Ta3Nb5Pt2 (Amm2)

Ta3Nb5Pt2 was derived from Nb4Au (Fmmm; itself a constructed crystal) by replacing Au by Pt, then replacing 37.5% of the Nb by Ta in an ordered pattern.

The DFT code relaxed the cell in r2SCAN, with the DFT code's soft PAW datasets, plane waves to 500 eV, Gaussian smearing of 0.1 eV. A copy was also relaxed with the hybrid HSE06, PBEsol and the machine-learned potential MACE-MPA-0.

Computing times, on virtual CPUs of a shared AMD EPYC server
Method | k-points | One run
r2SCAN | 9×7×7 | 2.8 min on 1 CPU
PBEsol | 9×7×7 | 2.2 min on 1 CPU
HSE06 | 9×7×7 | 76 s on 16 CPUs
MACE-MPA-0 | n/a | under 1 s on 1 CPU
One run is the wall time to compute the 10-atom cell from scratch, at fixed geometry with those k-points, plus any analysis of its bands, orbitals and charges, which differs between methods.

HSE06 tends to make a metal's bands too wide and its moments too large, so a GGA is often nearer to measurement. The density of states is a broadened average over interpolated bands, and can be 20% or more from the value at the Fermi level itself.

The crystal is orthorhombic (Amm2). Its primitive cell in extended XYZ format, in Å:
10
Lattice="-3.5308 0 0 0 4.3801 0 0 2.19 -11.26" pbc="T T T"
Ta -1.765 4.38 -6.847
Ta 0 2.19 -2.113
Ta -1.765 2.19 -9.135
Nb 0 2.19 -6.827
Nb 0 4.38 -4.415
Nb -1.765 2.19 -4.445
Nb -1.765 4.38 -2.103
Nb 0 4.38 -9.158
Pt 0 2.19 -11.225
Pt -1.765 2.19 -0.033

At 0 K, r2SCAN finds no imaginary vibration at the zone centre. Its r2SCAN energy of mixing from Nb4Pt and Ta4Pt in the Fmmm structure is +3 meV/atom.

Method | Formation energy (eV/atom) | Volume per atom (Å³) | Bulk modulus (GPa) | Density of states within 0.4 eV of E_F (states/eV per atom)
r2SCAN | −0.242 | 17.41 | n/a | 0.99
HSE06 | −0.276 | 17.31 | n/a | 0.84
PBEsol | −0.225 | 16.99 | 208 | 1.01
MACE-MPA-0 | −0.240 | 17.65 | 197 | n/a

It has no band gap in r2SCAN, and the states at the Fermi level are mainly Nb d and Ta d. It has none in HSE06 either.